Relaxed structures from a DFT study of these cases:
- (tert-butylimido)tris(dimethylamido)tantalum adsorbed on a full inhibitor layer of butanethiol (bound by BuSH → C4H9* + S* + ½ H2; 2.7 per nm²) on bare W(110)
- the reaction Ta(NtBu)(NMe2)3 → Ta(NtBu)(NMe2)2* + NMe2* (Ta(NtBu)(NMe2)3 = (tert-butylimido)tris(dimethylamido)tantalum) at a full inhibitor layer of butanethiol (bound by BuSH → C4H9* + S* + ½ H2; 2.7 per nm²) on bare W(110)
- the reaction Ta(NtBu)(NMe2)3 → C10H26N4Ta* + H* (by C-H scission; Ta(NtBu)(NMe2)3 = (tert-butylimido)tris(dimethylamido)tantalum) at a full inhibitor layer of butanethiol (bound by BuSH → C4H9* + S* + ½ H2; 2.7 per nm²) on bare W(110)
- the reaction [S]* + Ta(NtBu)(NMe2)3 → NMe2* + [S]Ta(NtBu)(NMe2)2* (Ta(NtBu)(NMe2)3 = (tert-butylimido)tris(dimethylamido)tantalum) at a full inhibitor layer of butanethiol (bound by BuSH → C4H9* + S* + ½ H2; 2.7 per nm²) on bare W(110)
- (tert-butylimido)tris(dimethylamido)tantalum adsorbed on a full inhibitor layer of butanethiol (bound by BuSH → C4H9* + S* + ½ H2; 2.7 per nm²), less one molecule per cell, on bare W(110)
- the reaction Ta(NtBu)(NMe2)3 → Ta(NtBu)(NMe2)2* + NMe2* (Ta(NtBu)(NMe2)3 = (tert-butylimido)tris(dimethylamido)tantalum) at a full inhibitor layer of butanethiol (bound by BuSH → C4H9* + S* + ½ H2; 2.7 per nm²), less one molecule per cell, on bare W(110)
- the reaction [S]* + Ta(NtBu)(NMe2)3 → NMe2* + [S]Ta(NtBu)(NMe2)2 (Ta(NtBu)(NMe2)3 = (tert-butylimido)tris(dimethylamido)tantalum) at a full inhibitor layer of butanethiol (bound by BuSH → C4H9* + S* + ½ H2; 2.7 per nm²), less one molecule per cell, on bare W(110)
- the reaction Ta(NtBu)(NMe2)3 → C10H26N4Ta* + H* (by C-H scission; Ta(NtBu)(NMe2)3 = (tert-butylimido)tris(dimethylamido)tantalum) at a full inhibitor layer of butanethiol (bound by BuSH → C4H9* + S* + ½ H2; 2.7 per nm²), less one molecule per cell, on bare W(110)

They can include metastable forms and reference structures, such as a clean host or a free molecule. Learned potentials proposed many of the starting structures, and made any amorphous part.

A slab (C26H63N4S4TaW84), relaxed in r2SCAN+rVV10 with the first 42 atoms held:
182
Lattice="12.9382 0 0 -5.9863 11.47 0 0 0 30" pbc="T T F"
W 3.862 0.273 6
W 11.586 0.819 6
W 6.373 1.365 6
W 1.159 1.912 6
W 8.883 2.458 6
W 3.669 3.004 6
W -1.545 3.55 6
W 6.179 4.096 6
W 0.965 4.643 6
W 8.69 5.189 6
W 3.476 5.735 6
W -1.738 6.281 6
W 5.986 6.827 6
W 0.772 7.374 6
W 8.497 7.92 6
W 3.283 8.466 6
W -1.931 9.012 6
W 5.793 9.558 6
W 0.579 10.104 6
W -4.635 10.651 6
W 3.09 11.197 6
W 0 0 8.235
W 7.724 0.546 8.235
W 2.51 1.092 8.235
W 10.235 1.639 8.235
W 5.021 2.185 8.235
W -0.193 2.731 8.235
W 7.531 3.277 8.235
W 2.317 3.823 8.235
W 10.042 4.37 8.235
W 4.828 4.916 8.235
W -0.386 5.462 8.235
W 7.338 6.008 8.235
W 2.124 6.554 8.235
W -3.09 7.101 8.235
W 4.635 7.647 8.235
W -0.579 8.193 8.235
W 7.145 8.739 8.235
W 1.931 9.285 8.235
W -3.283 9.832 8.235
W 4.441 10.378 8.235
W -0.772 10.924 8.235
W -1.537 3.537 10.412
W 0.575 10.115 10.448
W 3.871 0.266 10.472
W 11.587 0.82 10.474
W 6.369 1.363 10.467
W 1.162 1.905 10.476
W 8.883 2.451 10.479
W 3.67 2.984 10.491
W 6.186 4.108 10.491
W 0.976 4.635 10.461
W 8.704 5.195 10.464
W 3.472 5.752 10.494
W -1.742 6.284 10.493
W 5.969 6.834 10.463
W 0.769 7.37 10.481
W 8.484 7.917 10.483
W 3.268 8.472 10.461
W -1.944 9.004 10.493
W 5.784 9.557 10.475
W -4.628 10.658 10.496
W 3.09 11.202 10.474
W -0.201 2.741 12.62
W 7.549 3.238 12.634
W 2.34 3.868 12.646
W 10.055 4.315 12.595
W 4.778 4.877 12.64
W -0.429 5.451 12.637
W 7.139 8.752 12.637
W 1.915 9.244 12.605
W 4.458 10.407 12.639
W -0.775 10.929 12.624
W 7.788 0.516 12.65
W 2.579 1.083 12.693
W 10.275 1.626 12.7
W 5.079 2.206 12.721
W 7.33 6.061 12.69
W 2.095 6.556 12.707
W -3.118 7.098 12.719
W 4.628 7.702 12.728
W -0.588 8.263 12.655
W -3.335 9.793 12.738
W -5.949 11.447 12.673
C 9.474 0.36 14.4
C 4.383 0.914 14.417
S 1.387 2.448 14.401
S 8.525 4.696 14.383
S 5.641 6.237 14.425
S -1.383 6.823 14.417
C 2.716 7.923 14.423
C -5.075 9.952 14.431
H 10.571 2.313 14.589
H 5.468 2.888 14.569
H 1.694 5.908 14.563
H 2.224 8.924 14.643
H 8.375 0.224 14.662
H 3.318 0.738 14.699
H -2.806 9.86 14.698
H 3.952 10.85 14.722
H -5.659 10.882 14.71
H -1.087 11.428 14.728
H 3.746 8.067 14.814
H 7.2 9.133 14.812
C 10.04 1.505 15.227
C 4.894 2.098 15.216
C 1.994 6.841 15.204
C -3.799 9.941 15.275
H 1.013 7.21 15.511
H 4.043 2.678 15.583
H 9.216 2.089 15.652
H 11.896 0.611 15.801
H -3.826 7.854 15.788
H -3.696 10.908 15.778
H 6.748 1.281 15.915
H 3.675 5.778 16.02
C 11.07 1.144 16.285
C 5.877 1.796 16.337
H -0.906 3.084 16.299
H 5.419 8.37 16.284
C -3.737 8.816 16.302
H 6.766 3.77 16.374
H 1.629 4.372 16.432
C 2.746 6.228 16.377
H -1.579 8.806 16.487
H 2.207 10.019 16.803
H 10.614 0.445 16.994
H 5.397 1.094 17.029
C 11.588 2.38 17.007
H -4.611 8.91 16.954
H 0.483 10.401 16.963
C 6.296 3.066 17.065
C 1.904 5.19 17.103
H 3.029 7.038 17.06
C -2.461 8.878 17.126
H 1.047 8.738 17.199
C 5.346 8.928 17.229
H 4.48 9.588 17.177
H 6.244 9.56 17.305
H 6.144 6.403 17.373
C 1.296 9.788 17.362
H 10.775 2.895 17.526
H 5.429 3.563 17.509
H 0.98 5.629 17.49
H -0.589 2.119 17.744
H -2.401 9.819 17.681
H -2.414 8.06 17.848
H 7.011 2.854 17.863
H 2.454 4.769 17.946
C 6.203 6.96 18.319
H 7.231 7.341 18.414
N 5.222 8.029 18.358
H 8.803 0.282 18.523
H 7.093 0.71 18.726
C 1.513 10.05 18.858
C 7.889 0.047 19.073
H 6.037 6.244 19.13
N 2.565 9.202 19.338
H -0.586 10.409 19.304
H -0.09 8.714 19.451
C 0.221 9.746 19.626
Ta 3.937 8.208 19.873
H 1.222 6.583 19.979
H 8.067 0.242 20.132
H 1.812 4.928 20.21
N 3.235 6.456 20.524
C 1.877 5.959 20.584
H 0.38 9.882 20.697
H 4.228 4.613 20.844
H 6.587 8.03 21.031
C 4.144 5.618 21.282
H 5.153 6.046 21.309
N 4.845 9.173 21.366
H 1.5 5.955 21.618
H 6.888 9.684 21.563
C 6.215 8.824 21.688
H 3.331 10.499 21.924
H 4.97 11.168 22.049
C 4.361 10.263 22.185
H 3.815 5.504 22.325
H 6.313 8.472 22.725
H 4.395 10.004 23.253

A slab (C26H63N4S4TaW84), relaxed in r2SCAN+rVV10 with the first 42 atoms held:
182
Lattice="12.9382 0 0 -5.9863 11.47 0 0 0 30" pbc="T T F"
W 3.862 0.273 6
W 11.586 0.819 6
W 6.373 1.365 6
W 1.159 1.912 6
W 8.883 2.458 6
W 3.669 3.004 6
W -1.545 3.55 6
W 6.179 4.096 6
W 0.965 4.643 6
W 8.69 5.189 6
W 3.476 5.735 6
W -1.738 6.281 6
W 5.986 6.827 6
W 0.772 7.374 6
W 8.497 7.92 6
W 3.283 8.466 6
W -1.931 9.012 6
W 5.793 9.558 6
W 0.579 10.104 6
W -4.635 10.651 6
W 3.09 11.197 6
W 0 0 8.235
W 7.724 0.546 8.235
W 2.51 1.092 8.235
W 10.235 1.639 8.235
W 5.021 2.185 8.235
W -0.193 2.731 8.235
W 7.531 3.277 8.235
W 2.317 3.823 8.235
W 10.042 4.37 8.235
W 4.828 4.916 8.235
W -0.386 5.462 8.235
W 7.338 6.008 8.235
W 2.124 6.554 8.235
W -3.09 7.101 8.235
W 4.635 7.647 8.235
W -0.579 8.193 8.235
W 7.145 8.739 8.235
W 1.931 9.285 8.235
W -3.283 9.832 8.235
W 4.441 10.378 8.235
W -0.772 10.924 8.235
W -1.537 3.537 10.413
W 0.574 10.115 10.448
W 3.871 0.266 10.473
W 11.587 0.82 10.473
W 6.369 1.363 10.466
W 1.163 1.905 10.477
W 8.883 2.451 10.478
W 3.67 2.984 10.491
W 6.186 4.108 10.49
W 0.977 4.635 10.461
W 8.705 5.195 10.464
W 3.473 5.753 10.493
W -1.741 6.284 10.492
W 5.97 6.834 10.464
W 0.769 7.37 10.48
W 8.484 7.917 10.483
W 3.268 8.473 10.46
W -1.943 9.005 10.493
W 5.784 9.557 10.475
W -4.628 10.659 10.495
W 3.09 11.202 10.474
W -0.198 2.738 12.62
W 7.547 3.233 12.632
W 2.342 3.87 12.645
W 10.053 4.317 12.598
W 4.78 4.878 12.64
W -0.429 5.449 12.635
W 7.139 8.749 12.637
W 1.914 9.244 12.607
W 4.457 10.406 12.639
W -0.775 10.93 12.625
W 7.787 0.516 12.65
W 2.575 1.085 12.695
W 10.276 1.626 12.699
W 5.077 2.206 12.719
W 7.337 6.057 12.69
W 2.095 6.557 12.705
W -3.115 7.103 12.714
W 4.626 7.703 12.723
W -0.589 8.263 12.656
W -3.335 9.794 12.736
W -5.949 11.444 12.672
C 9.476 0.359 14.398
C 4.383 0.914 14.417
S 1.392 2.459 14.404
S 8.511 4.675 14.386
S 5.646 6.246 14.421
S -1.389 6.814 14.415
C 2.716 7.92 14.423
C -5.073 9.951 14.429
H 10.579 2.309 14.588
H 5.46 2.892 14.569
H 1.675 5.913 14.556
H 2.226 8.922 14.643
H 8.377 0.225 14.661
H 3.318 0.737 14.698
H -2.805 9.859 14.697
H 3.953 10.848 14.719
H -5.656 10.882 14.708
H -1.086 11.429 14.729
H 3.745 8.061 14.814
H 7.202 9.131 14.809
C 10.044 1.502 15.225
C 4.89 2.1 15.215
C 1.993 6.838 15.202
C -3.798 9.939 15.274
H 1.016 7.213 15.519
H 9.222 2.087 15.649
H 4.035 2.677 15.581
H 11.902 0.61 15.8
H -3.826 7.851 15.784
H -3.696 10.905 15.778
H 6.753 1.308 15.918
H 3.65 5.72 15.989
C 11.073 1.139 16.284
C 5.872 1.806 16.339
H -0.903 3.078 16.312
H 5.378 8.36 16.298
C -3.737 8.812 16.3
H 6.721 3.797 16.39
H 1.556 4.396 16.448
C 2.746 6.206 16.364
H -1.578 8.807 16.48
H 2.2 9.956 16.794
H 0.486 10.386 16.944
H 10.617 0.435 16.989
H 5.4 1.092 17.025
C 11.584 2.372 17.014
H 3.073 7.007 17.038
H -4.61 8.905 16.953
C 6.266 3.079 17.076
C 1.881 5.203 17.111
C -2.459 8.871 17.122
H 1.011 8.717 17.233
C 5.326 8.912 17.247
H 4.477 9.595 17.207
H 6.242 9.52 17.321
H 6.06 6.361 17.378
C 1.284 9.767 17.362
H 10.767 2.887 17.526
H 5.387 3.555 17.522
H 0.987 5.68 17.521
H -2.4 9.807 17.685
H -0.599 2.11 17.757
H -2.408 8.047 17.836
H 6.983 2.877 17.873
H 2.434 4.759 17.942
C 6.148 6.921 18.319
H 7.184 7.285 18.393
N 5.187 8.009 18.371
H 8.837 0.263 18.455
H 7.138 0.734 18.653
C 1.513 10.07 18.848
C 7.92 0.065 19.016
H 5.985 6.213 19.138
N 2.548 9.215 19.349
H -0.578 10.486 19.286
H -0.115 8.789 19.492
C 0.217 9.82 19.629
Ta 3.903 8.201 19.886
H 1.158 6.636 19.994
H 8.109 0.288 20.067
H 1.715 4.964 20.184
N 3.171 6.456 20.525
C 1.803 5.985 20.581
H 0.382 9.99 20.695
H 4.126 4.588 20.814
H 6.518 7.934 21.082
C 4.063 5.587 21.268
H 5.08 5.994 21.302
N 4.822 9.154 21.379
H 1.432 5.966 21.616
H 6.882 9.58 21.596
C 6.171 8.751 21.724
H 3.364 10.56 21.887
H 5.032 11.148 22.04
C 4.375 10.276 22.174
H 3.732 5.463 22.309
H 6.241 8.408 22.766
H 4.374 10.031 23.246

A slab (C26H63N4S4TaW84), relaxed in r2SCAN+rVV10 with the first 42 atoms held:
182
Lattice="12.9382 0 0 -5.9863 11.47 0 0 0 30" pbc="T T F"
W 3.862 0.273 6
W 11.586 0.819 6
W 6.373 1.365 6
W 1.159 1.912 6
W 8.883 2.458 6
W 3.669 3.004 6
W -1.545 3.55 6
W 6.179 4.096 6
W 0.965 4.643 6
W 8.69 5.189 6
W 3.476 5.735 6
W -1.738 6.281 6
W 5.986 6.827 6
W 0.772 7.374 6
W 8.497 7.92 6
W 3.283 8.466 6
W -1.931 9.012 6
W 5.793 9.558 6
W 0.579 10.104 6
W -4.635 10.651 6
W 3.09 11.197 6
W 0 0 8.235
W 7.724 0.546 8.235
W 2.51 1.092 8.235
W 10.235 1.639 8.235
W 5.021 2.185 8.235
W -0.193 2.731 8.235
W 7.531 3.277 8.235
W 2.317 3.823 8.235
W 10.042 4.37 8.235
W 4.828 4.916 8.235
W -0.386 5.462 8.235
W 7.338 6.008 8.235
W 2.124 6.554 8.235
W -3.09 7.101 8.235
W 4.635 7.647 8.235
W -0.579 8.193 8.235
W 7.145 8.739 8.235
W 1.931 9.285 8.235
W -3.283 9.832 8.235
W 4.441 10.378 8.235
W -0.772 10.924 8.235
W -1.554 3.567 10.414
W 0.99 4.629 10.448
W 3.881 0.263 10.455
W 11.591 0.826 10.476
W 6.378 1.357 10.46
W 1.161 1.905 10.461
W 8.899 2.466 10.477
W 3.674 2.996 10.492
W 6.184 4.099 10.474
W 8.69 5.199 10.49
W 3.481 5.747 10.515
W -1.738 6.292 10.48
W 5.964 6.831 10.459
W 0.763 7.381 10.478
W 8.48 7.929 10.453
W 3.277 8.458 10.472
W -1.948 9.014 10.469
W 5.78 9.554 10.482
W 0.575 10.085 10.476
W -4.637 10.672 10.496
W 3.087 11.186 10.479
W 7.781 0.538 12.647
W 10.254 1.652 12.641
W -0.251 2.768 12.594
W 7.539 3.231 12.616
W 4.791 4.939 12.647
W -0.35 5.439 12.603
W -3.109 7.153 12.634
W 7.154 8.684 12.579
W 4.397 10.386 12.636
W -0.788 10.938 12.604
W 0.057 0.019 12.719
W 2.622 1.088 12.654
W 5.063 2.205 12.705
W 2.268 3.771 12.7
W 10.099 4.337 12.723
W 7.337 6.011 12.654
W 2.154 6.517 12.661
W 1.873 9.241 12.655
W -3.308 9.795 12.71
W -0.554 8.205 12.772
W 4.689 7.728 12.914
C 9.554 0.439 14.41
C 4.387 0.921 14.399
S 1.098 1.932 14.363
S 8.362 4.599 14.405
S -1.615 6.476 14.367
C -5.075 9.908 14.386
H 8.438 0.267 14.61
H 5.53 2.852 14.6
S 3.044 5.123 14.587
H 3.977 10.852 14.591
H 3.341 0.756 14.728
C 0.668 8.579 14.687
H 7.216 9.042 14.69
H 1.608 9.232 14.663
H -2.829 9.718 14.705
H 7.234 10.784 14.72
H -1.098 11.414 14.651
N 4.891 7.68 14.908
H 1.04 7.602 15.022
H 6.64 6.504 15.07
C 5 2.038 15.229
C -3.818 9.871 15.26
H 3.326 9.002 15.382
H 11.125 1.314 15.61
H 9.622 2.228 15.636
H 6.814 1.013 15.673
C 10.035 1.213 15.659
H 4.2 2.603 15.717
C 5.816 6.867 15.679
H -0.494 10.153 15.658
H -3.682 10.847 15.738
H -0.571 3.524 15.758
H 8.745 7.838 15.842
C 3.997 8.302 15.865
C -0.097 9.16 15.879
H 5.302 5.993 16.104
H -0.961 8.513 16.058
C 6.046 1.565 16.227
H -1.795 4.691 16.209
C -3.878 8.771 16.322
H 7.321 3.306 16.39
H 3.402 7.539 16.386
H 6.233 7.448 16.513
C -0.948 4.116 16.596
H 4.579 8.842 16.63
H -2.876 8.59 16.72
Ta 1.958 4.545 16.826
H 5.568 0.841 16.896
H 8.547 0.429 16.995
C 9.637 0.52 16.964
H 0.33 1.953 17.031
C 6.675 2.696 17.024
H 1.559 9.946 17.006
H 4.043 10.967 16.958
N 0.076 5.009 17.132
H 7.14 9.451 17.096
C 0.736 9.236 17.152
H 1.579 0.742 17.281
H 1.206 8.262 17.321
H -1.318 3.443 17.377
H 5.913 3.359 17.439
C 8.125 9.15 17.465
C 1.192 1.702 17.643
N 2.223 2.724 17.587
H -1.249 6.577 17.561
H 7.275 2.314 17.852
N 2.785 5.555 18.021
H -4.406 9.986 18.04
H 3.791 1.412 18.072
C -0.51 5.945 18.072
C 10.121 1.245 18.211
H 11.212 1.288 18.242
H 9.745 2.271 18.24
H 7.981 8.313 18.151
H -0.588 10.596 18.207
C 3.324 2.334 18.445
H 5.289 6.587 18.357
C -0.087 9.638 18.369
H 4.085 3.11 18.483
H 0.258 6.578 18.507
H 3.307 8.175 18.547
H -0.864 8.898 18.579
H 0.855 1.557 18.68
H -1.031 5.41 18.878
H 5.205 4.963 19.049
H 9.784 0.739 19.119
C 4.889 5.999 19.182
C 3.362 6.106 19.227
H 0.53 9.738 19.264
C 2.971 7.579 19.395
H 2.976 2.132 19.468
H 1.89 7.685 19.485
H 5.319 6.37 20.115
H 3.428 7.98 20.303
H 3.129 4.273 20.376
C 2.821 5.317 20.428
H 1.73 5.353 20.441
H 3.195 5.744 21.361

A slab (C26H63N4S4TaW84), relaxed in r2SCAN+rVV10 with the first 42 atoms held:
182
Lattice="12.9382 0 0 -5.9863 11.47 0 0 0 30" pbc="T T F"
W 3.862 0.273 6
W 11.586 0.819 6
W 6.373 1.365 6
W 1.159 1.912 6
W 8.883 2.458 6
W 3.669 3.004 6
W -1.545 3.55 6
W 6.179 4.096 6
W 0.965 4.643 6
W 8.69 5.189 6
W 3.476 5.735 6
W -1.738 6.281 6
W 5.986 6.827 6
W 0.772 7.374 6
W 8.497 7.92 6
W 3.283 8.466 6
W -1.931 9.012 6
W 5.793 9.558 6
W 0.579 10.104 6
W -4.635 10.651 6
W 3.09 11.197 6
W 0 0 8.235
W 7.724 0.546 8.235
W 2.51 1.092 8.235
W 10.235 1.639 8.235
W 5.021 2.185 8.235
W -0.193 2.731 8.235
W 7.531 3.277 8.235
W 2.317 3.823 8.235
W 10.042 4.37 8.235
W 4.828 4.916 8.235
W -0.386 5.462 8.235
W 7.338 6.008 8.235
W 2.124 6.554 8.235
W -3.09 7.101 8.235
W 4.635 7.647 8.235
W -0.579 8.193 8.235
W 7.145 8.739 8.235
W 1.931 9.285 8.235
W -3.283 9.832 8.235
W 4.441 10.378 8.235
W -0.772 10.924 8.235
W -1.556 3.564 10.419
W 0.993 4.632 10.445
W 3.879 0.264 10.454
W 11.586 0.826 10.482
W 6.374 1.358 10.453
W 1.162 1.907 10.463
W 8.9 2.461 10.484
W 3.674 2.998 10.494
W 6.187 4.097 10.473
W 8.692 5.198 10.492
W 3.482 5.746 10.515
W -1.737 6.293 10.478
W 5.967 6.83 10.457
W 0.761 7.38 10.478
W 8.479 7.93 10.453
W 3.275 8.457 10.47
W -1.948 9.013 10.47
W 5.779 9.554 10.482
W 0.573 10.083 10.475
W -4.639 10.675 10.496
W 3.09 11.189 10.478
W 7.77 0.536 12.635
W -0.224 2.772 12.579
W 7.538 3.227 12.622
W 4.794 4.94 12.645
W -0.345 5.438 12.604
W -3.108 7.162 12.635
W 7.155 8.684 12.575
W 1.863 9.235 12.649
W 4.395 10.376 12.63
W -0.792 10.937 12.598
W 0.061 0.019 12.719
W 2.626 1.09 12.655
W 10.257 1.644 12.689
W 5.066 2.208 12.703
W 2.277 3.775 12.716
W 10.093 4.366 12.706
W 7.344 6.014 12.652
W 2.16 6.515 12.658
W -3.31 9.798 12.713
W -0.561 8.195 12.779
W 4.688 7.73 12.909
C 9.446 0.363 14.366
C 4.397 0.926 14.401
S 1.085 1.908 14.365
S 8.355 4.596 14.402
S -1.638 6.434 14.375
C -5.078 9.902 14.382
H 8.349 0.242 14.637
H 5.536 2.86 14.593
S 3.079 5.144 14.598
H 3.896 10.827 14.643
H 3.353 0.753 14.73
H 10.715 2.163 14.698
C 0.64 8.591 14.699
H 7.219 9.039 14.701
H 1.556 9.276 14.666
H -2.835 9.746 14.713
H 7.226 10.782 14.697
H -1.073 11.427 14.651
N 4.904 7.712 14.902
H 1.045 7.632 15.047
H 6.625 6.497 15.075
C 4.999 2.053 15.224
C 10.074 1.415 15.276
H 3.314 9.013 15.344
C -3.825 9.902 15.262
H -0.742 10.033 15.602
H 6.814 1.042 15.721
H 9.29 2.049 15.704
H 4.194 2.622 15.698
C 5.83 6.916 15.687
H -3.709 10.891 15.716
C 4.046 8.395 15.849
H 11.586 0.034 15.905
H 8.767 7.881 15.906
C -0.161 9.151 15.879
H -0.268 3.542 15.96
C 6.031 1.601 16.247
H 5.305 6.082 16.175
H -0.893 8.384 16.151
H -1.558 4.677 16.296
C 10.962 0.812 16.361
H 7.263 3.374 16.389
C -3.872 8.834 16.356
H 6.287 7.528 16.477
H 3.517 7.665 16.475
H 4.649 9.03 16.518
H 11.648 1.568 16.746
C -0.695 4.175 16.744
H -2.87 8.685 16.764
H 5.544 0.888 16.92
Ta 2.175 4.743 16.944
H 1.341 10.334 16.856
H 0.858 1.98 16.991
C 6.638 2.753 17.032
C 0.688 9.486 17.098
H 7.127 9.501 17.095
H 3.436 10.966 17.146
N 0.275 5.149 17.227
H 2.232 0.94 17.342
H 1.351 8.642 17.31
H 5.862 3.397 17.449
C 10.14 0.235 17.507
C -4.82 9.241 17.479
H -1.049 3.543 17.57
H -1.157 6.632 17.609
C 1.675 1.822 17.689
N 2.555 2.975 17.777
H 7.253 2.388 17.858
H 9.578 1.023 18.015
H -4.435 10.114 18.013
N 2.967 5.831 18.094
C -0.35 6.097 18.127
H -0.861 10.621 18.113
H 7.991 8.434 18.204
H 4.791 11.214 18.246
C -0.151 9.817 18.326
H 5.446 6.936 18.418
H 4.175 1.831 18.479
H 0.382 6.818 18.482
H 3.453 8.506 18.477
H -0.737 8.951 18.645
H 1.255 1.583 18.677
C 3.577 2.704 18.772
H 4.244 3.552 18.889
H -0.794 5.583 18.991
H 5.375 5.353 19.197
H 0.465 10.135 19.17
C 5.038 6.388 19.266
C 3.507 6.475 19.272
C 3.095 7.95 19.342
H 2.01 8.047 19.393
H 3.12 2.474 19.745
H 5.441 6.82 20.185
H 3.517 8.405 20.241
H 3.255 4.721 20.543
H 1.854 5.801 20.503
C 2.945 5.765 20.514
H 3.301 6.258 21.422

A slab (C26H63N4S4TaW84), relaxed in r2SCAN+rVV10 with the first 42 atoms held:
182
Lattice="12.9382 0 0 -5.9863 11.47 0 0 0 30" pbc="T T F"
W 3.862 0.273 6
W 11.586 0.819 6
W 6.373 1.365 6
W 1.159 1.912 6
W 8.883 2.458 6
W 3.669 3.004 6
W -1.545 3.55 6
W 6.179 4.096 6
W 0.965 4.643 6
W 8.69 5.189 6
W 3.476 5.735 6
W -1.738 6.281 6
W 5.986 6.827 6
W 0.772 7.374 6
W 8.497 7.92 6
W 3.283 8.466 6
W -1.931 9.012 6
W 5.793 9.558 6
W 0.579 10.104 6
W -4.635 10.651 6
W 3.09 11.197 6
W 0 0 8.235
W 7.724 0.546 8.235
W 2.51 1.092 8.235
W 10.235 1.639 8.235
W 5.021 2.185 8.235
W -0.193 2.731 8.235
W 7.531 3.277 8.235
W 2.317 3.823 8.235
W 10.042 4.37 8.235
W 4.828 4.916 8.235
W -0.386 5.462 8.235
W 7.338 6.008 8.235
W 2.124 6.554 8.235
W -3.09 7.101 8.235
W 4.635 7.647 8.235
W -0.579 8.193 8.235
W 7.145 8.739 8.235
W 1.931 9.285 8.235
W -3.283 9.832 8.235
W 4.441 10.378 8.235
W -0.772 10.924 8.235
W -1.548 3.557 10.432
W 0.989 4.633 10.444
W 3.883 0.258 10.455
W 11.585 0.828 10.477
W 6.369 1.353 10.459
W 1.165 1.912 10.472
W 8.891 2.462 10.48
W 3.68 3.012 10.479
W 6.185 4.111 10.5
W 8.696 5.193 10.494
W 3.481 5.73 10.495
W -1.745 6.276 10.466
W 5.972 6.83 10.483
W 0.769 7.367 10.487
W 8.474 7.931 10.46
W 3.273 8.473 10.463
W -1.928 9.013 10.487
W 5.788 9.576 10.465
W 0.576 10.097 10.469
W -4.639 10.663 10.479
W 3.092 11.195 10.479
W 7.785 0.495 12.628
W 2.536 1.081 12.568
W -0.221 2.761 12.606
W 7.5 3.196 12.627
W -0.345 5.443 12.609
W -3.148 7.186 12.623
W 4.694 7.685 12.645
W 7.162 8.755 12.609
W 4.454 10.373 12.646
W 0.022 0.012 12.709
W 10.264 1.655 12.691
W 5.071 2.143 12.718
W 2.305 3.856 12.719
W 10.041 4.4 12.707
W 4.779 4.841 12.708
W 2.067 6.582 12.682
W -0.637 8.21 12.662
W 1.916 9.202 12.665
W -3.314 9.848 12.744
W -0.776 10.918 12.659
W 7.357 6.04 12.772
H 4.012 3.53 13.817
S -1.757 6.285 14.339
C 9.476 0.367 14.386
S 1.314 2.133 14.37
S 8.325 4.487 14.429
C -5.057 9.96 14.396
H 10.52 2.367 14.533
S 5.567 6.323 14.529
H 8.384 0.213 14.648
C 4.926 0.949 14.643
C 2.153 7.868 14.652
H 2.125 9.005 14.723
H -2.789 10.12 14.653
H 7.221 10.84 14.686
H 3.971 10.871 14.718
H -0.851 11.292 14.679
H 7.282 9.091 14.774
H 3.902 0.981 15.043
H 3.154 7.685 15.061
C 10.022 1.539 15.186
C -3.787 10.051 15.236
H 6.881 1.596 15.343
H 3.042 5.722 15.318
H 0.853 6.313 15.416
H 0.156 7.894 15.458
H 9.186 2.11 15.599
C 1.098 7.359 15.635
C 5.852 1.552 15.714
H -3.509 7.967 15.651
H 4.686 8.765 15.702
H 11.885 0.678 15.786
H -3.773 11.017 15.753
H 5.569 2.6 15.859
H 2.134 4.207 15.905
H -0.844 3.167 16.012
C 3.001 4.864 15.972
C 11.081 1.267 16.24
C -3.601 8.901 16.213
H 0.499 10.373 16.18
H 5.787 9.99 16.321
H -1.474 9.178 16.504
C 5.11 9.179 16.618
H 9.342 5.357 16.729
C -1.29 2.562 16.806
N 3.944 4.648 16.814
H -4.508 8.806 16.811
H 10.641 0.655 17.035
C 5.815 0.79 17.042
C 0.709 11.018 17.04
H 1.767 11.296 16.988
H 3.278 2.673 17.125
C 1.473 7.465 17.107
C -2.389 9.117 17.1
H 4.295 9.643 17.202
H 4.779 0.513 17.269
H 8.203 3.078 17.261
H 10.865 3.161 17.273
Ta 5.454 6.198 17.344
H 2.485 7.068 17.254
N 5.823 8.175 17.374
H 1.518 8.515 17.409
H -0.517 2.363 17.551
C 3.796 3.468 17.668
H -0.536 6.976 17.743
H -2.48 10.047 17.669
N 6.895 5.299 17.842
H 0.571 5.614 17.782
C 9.297 5.59 17.793
H -2.266 8.302 17.814
H 6.145 1.445 17.854
H 9.171 6.668 17.9
H 0.562 10.426 17.946
H 4.776 3.116 17.979
C 0.491 6.688 17.976
H 7.138 9.645 18.132
C 8.246 3.355 18.315
H -2.695 5.301 18.259
C 8.122 4.874 18.465
C 6.545 8.787 18.477
H 3.222 3.733 18.558
H 9.185 2.996 18.745
H 7.423 2.864 18.837
H 3.697 8.183 18.864
H 0.652 6.852 19.043
H 7.216 8.071 18.95
N 4.564 6.279 19.147
H 5.852 9.166 19.242
C 3.741 7.384 19.603
H 2.712 7.06 19.809
H 5.277 4.45 19.892
C 8.121 5.23 19.96
H 7.934 6.296 20.103
C 4.689 5.306 20.213
H 9.093 4.989 20.396
H 7.357 4.672 20.5
H 3.702 4.946 20.54
H 4.141 7.799 20.539
H 5.175 5.751 21.094
